Relaxed structures: Immm Na2PtO2(001) on Fm-3m CaF2(110)

3 cells of Na2PtO2(001) on 2 of CaF2(110), with [110] along [001]; the film is strained by −0.1% and −2.4% in the plane and +1.0% along its normal. The learned potential PET-MAD placed the film on the substrate, for up to three pairs of terminations. DFT then relaxed up to 6 Å on each side of the interface, with the rest of the substrate held and the rest of the film rigid, and the same atoms of each slab alone.

The interface (20 Ca, 40 F, 24 Na, 24 O and 12 Pt atoms), relaxed in r2SCAN+rVV10:
120
Lattice="0 5.4269 0 -7.6747 0 0 0 0 50.4" pbc="T T F"
F -7.672 1.426 6.866
F -3.835 1.426 6.866
F -7.671 4 6.874
F -3.834 4 6.874
Ca -5.753 2.713 7.053
Ca -1.916 2.713 7.053
Ca -7.673 0 8.725
Ca -3.836 0 8.725
F -5.754 1.349 8.828
F -1.917 1.349 8.828
F -5.754 4.078 8.829
F -1.916 4.078 8.829
F -7.673 1.355 10.711
F -3.836 1.355 10.711
Ca -5.755 2.713 10.747
Ca -1.918 2.713 10.747
F -7.674 4.071 10.712
F -3.836 4.071 10.712
Ca -3.837 0 12.641
Ca 0 0 12.641
F -5.756 1.357 12.641
F -1.919 1.357 12.641
F -5.756 4.07 12.641
F -1.919 4.07 12.641
F -3.837 1.357 14.56
F 0 1.357 14.56
Ca -5.756 2.713 14.56
Ca -1.919 2.713 14.56
F -3.837 4.07 14.56
F 0 4.07 14.56
Ca -3.837 0 16.479
Ca 0 0 16.479
F -5.756 1.357 16.479
F -1.919 1.357 16.479
F -5.756 4.07 16.479
F -1.919 4.07 16.479
F -3.837 1.357 18.397
F 0 1.357 18.397
Ca -5.756 2.713 18.397
Ca -1.919 2.713 18.397
F -3.837 4.07 18.397
F 0 4.07 18.397
Ca -3.831 0.006 20.311
F -5.775 1.357 20.306
F -1.892 1.358 20.328
F -5.748 4.079 20.311
F -1.938 4.064 20.314
Ca -0.005 5.422 20.31
F -3.848 1.334 22.191
Ca -5.757 2.729 22.217
F -3.849 4.021 22.245
F -0.033 4.11 22.202
F -7.631 1.407 22.279
Ca -1.9 2.71 22.259
F -2.033 1.198 24.13
F -5.902 4.105 24.08
Ca -3.959 5.277 24.131
Ca -7.581 0.155 24.153
F -5.497 1.493 24.223
F -1.954 4.073 24.172
Na -3.302 2.557 25.262
Na -6.203 2.772 26.064
Na -1.661 5.003 26.341
O -7.183 0.629 26.378
O -4.211 4.403 26.365
O -1.693 2.723 26.652
Pt -5.725 5.199 27.645
Pt -0.597 1.599 27.854
Pt -3.134 3.425 27.873
O -6.979 0.531 29.039
O -4.554 4.309 29.046
O -1.898 2.466 29.199
Na -3.197 0.652 29.397
Na -5.752 2.429 29.413
Na -0.614 4.245 29.447
Na -0.615 1.522 30.846
Na -5.747 5.153 30.824
Na -3.211 3.37 30.854
O -4.469 1.542 31.17
O -7.024 3.341 31.175
O -1.911 5.16 31.174
Pt -3.19 0.633 32.491
Pt -5.748 2.442 32.491
Pt -0.632 4.25 32.491
O -4.47 1.534 33.817
O -7.028 3.343 33.817
O -1.912 5.152 33.817
Na -0.633 1.536 34.156
Na -3.192 3.345 34.156
Na -5.75 5.154 34.156
Na -3.192 0.631 35.546
Na -5.75 2.44 35.546
Na -0.633 4.249 35.546
O -7.028 0.63 35.886
O -1.912 2.438 35.886
O -4.47 4.247 35.886
Pt -0.632 1.537 37.212
Pt -3.19 3.346 37.212
Pt -5.748 5.155 37.212
O -7.028 0.63 38.538
O -1.912 2.439 38.538
O -4.47 4.248 38.538
Na -3.189 0.629 38.905
Na -5.747 2.438 38.905
Na -0.63 4.247 38.905
Na -0.635 1.537 40.256
Na -3.193 3.346 40.256
Na -5.751 5.155 40.256
O -4.468 1.533 40.653
O -7.026 3.342 40.653
O -1.909 5.151 40.653
Pt -3.184 0.636 41.983
Pt -5.743 2.445 41.983
Pt -0.626 4.254 41.983
O -4.455 1.551 43.287
O -7.013 3.36 43.287
O -1.897 5.168 43.287
Na -0.629 1.56 43.485
Na -3.187 3.369 43.485
Na -5.746 5.178 43.485

The strained slab of Immm Na2PtO2(001) alone (24 Na, 24 O and 12 Pt atoms), relaxed in r2SCAN+rVV10:
60
Lattice="0 5.4269 0 -7.6747 0 0 0 0 30.72" pbc="T T F"
Na -3.21 0.679 6.751
Na -5.769 2.488 6.754
Na -0.652 4.297 6.753
O -7.02 0.661 6.929
O -1.904 2.47 6.928
O -4.462 4.279 6.928
Pt -0.632 1.558 8.24
Pt -3.19 3.367 8.24
Pt -5.748 5.176 8.24
O -7.033 0.643 9.571
O -1.917 2.452 9.571
O -4.475 4.261 9.571
Na -3.192 0.64 9.962
Na -5.75 2.449 9.963
Na -0.634 4.258 9.963
Na -0.638 1.546 11.309
Na -3.196 3.355 11.309
Na -5.753 5.163 11.309
O -4.472 1.544 11.68
O -7.03 3.353 11.68
O -1.914 5.162 11.68
Pt -3.196 0.635 12.998
Pt -5.754 2.444 12.998
Pt -0.638 4.253 12.998
O -4.476 1.537 14.324
O -7.034 3.346 14.324
O -1.918 5.155 14.324
Na -0.639 1.538 14.664
Na -3.198 3.348 14.664
Na -5.756 5.157 14.664
Na -3.198 0.634 16.054
Na -5.756 2.443 16.054
Na -0.639 4.252 16.054
O -7.034 0.632 16.393
O -1.918 2.441 16.393
O -4.476 4.25 16.393
Pt -0.638 1.54 17.719
Pt -3.196 3.349 17.719
Pt -5.754 5.158 17.719
O -7.034 0.633 19.045
O -1.918 2.442 19.045
O -4.476 4.251 19.045
Na -3.195 0.632 19.412
Na -5.753 2.441 19.412
Na -0.637 4.25 19.412
Na -0.641 1.54 20.763
Na -3.199 3.349 20.763
Na -5.757 5.157 20.763
O -4.474 1.536 21.16
O -7.032 3.345 21.16
O -1.915 5.154 21.16
Pt -3.191 0.639 22.491
Pt -5.749 2.448 22.491
Pt -0.632 4.257 22.491
O -4.461 1.554 23.794
O -7.019 3.362 23.794
O -1.903 5.171 23.794
Na -0.635 1.562 23.992
Na -3.193 3.372 23.992
Na -5.752 5.18 23.992
